Relaxed structures: Pnma PtSi(101) on F-43m SiGe(110)

3 cells of PtSi(101) on 4 of SiGe(110), with [10-1] along [1-10]; the film is strained by +2.2% and −4.2% in the plane and +0.4% along its normal. The learned potential PET-MAD placed the film on the substrate, for up to three pairs of terminations. DFT then relaxed up to 6 Å on each side of the interface, with the rest of the substrate held and the rest of the film rigid, and the same atoms of each slab alone.

The strained slab of Pnma PtSi(101) alone (36 Pt and 36 Si atoms), relaxed in r2SCAN+rVV10:
72
Lattice="7.8213 0 0 0 11.061 0 0 0 24" pbc="T T F"
Si 1.138 1.151 6.51
Si 1.13 4.838 6.49
Si 1.135 8.521 6.502
Pt 2.59 2.998 6.705
Pt 2.588 6.671 6.705
Pt 2.591 10.36 6.706
Pt 6.606 1.166 6.871
Pt 6.604 4.852 6.866
Pt 6.605 8.537 6.869
Si 4.282 1.166 7.464
Si 4.283 4.853 7.467
Si 4.282 8.543 7.465
Si 6.33 3.011 8.26
Si 6.33 6.694 8.259
Si 6.33 10.381 8.259
Si 1.729 3.006 8.88
Si 1.728 6.69 8.879
Si 1.731 10.377 8.88
Pt 0.275 1.159 9.238
Pt 4.068 3.017 9.234
Pt 0.27 4.846 9.24
Pt 4.067 6.707 9.232
Pt 0.273 8.534 9.239
Pt 4.069 10.394 9.236
Pt 2.512 1.177 10.822
Pt 6.427 3.004 10.754
Pt 2.512 4.864 10.82
Pt 6.426 6.691 10.753
Pt 2.512 8.552 10.821
Pt 6.428 10.378 10.754
Si 4.875 1.163 10.921
Si 4.875 4.85 10.921
Si 4.875 8.538 10.921
Si 0.203 1.156 11.647
Si 0.203 4.843 11.647
Si 0.203 8.53 11.647
Si 2.246 3.02 12.374
Si 2.246 6.707 12.374
Si 2.246 10.394 12.374
Si 5.414 3.014 13.096
Si 5.414 6.701 13.096
Si 5.414 10.388 13.096
Pt 7.777 3.002 13.217
Pt 7.777 6.689 13.217
Pt 7.777 10.376 13.217
Pt 3.863 1.176 13.264
Pt 3.863 4.863 13.264
Pt 3.863 8.55 13.264
Pt 6.201 1.164 14.78
Pt 2.245 3.017 14.785
Pt 6.201 4.851 14.78
Pt 2.245 6.704 14.785
Pt 6.201 8.538 14.78
Pt 2.245 10.391 14.785
Si 0.759 1.172 15.089
Si 0.759 4.859 15.089
Si 0.759 8.546 15.089
Si 3.949 1.166 15.764
Si 3.949 4.853 15.764
Si 3.949 8.54 15.764
Si 6.052 3.011 16.574
Si 6.052 6.698 16.574
Si 6.052 10.385 16.574
Pt 7.68 1.171 17.236
Pt 3.747 3.009 17.198
Pt 7.68 4.858 17.236
Pt 3.747 6.696 17.198
Pt 7.68 8.545 17.236
Pt 3.747 10.383 17.198
Si 1.367 3.016 17.385
Si 1.367 6.703 17.385
Si 1.367 10.39 17.385
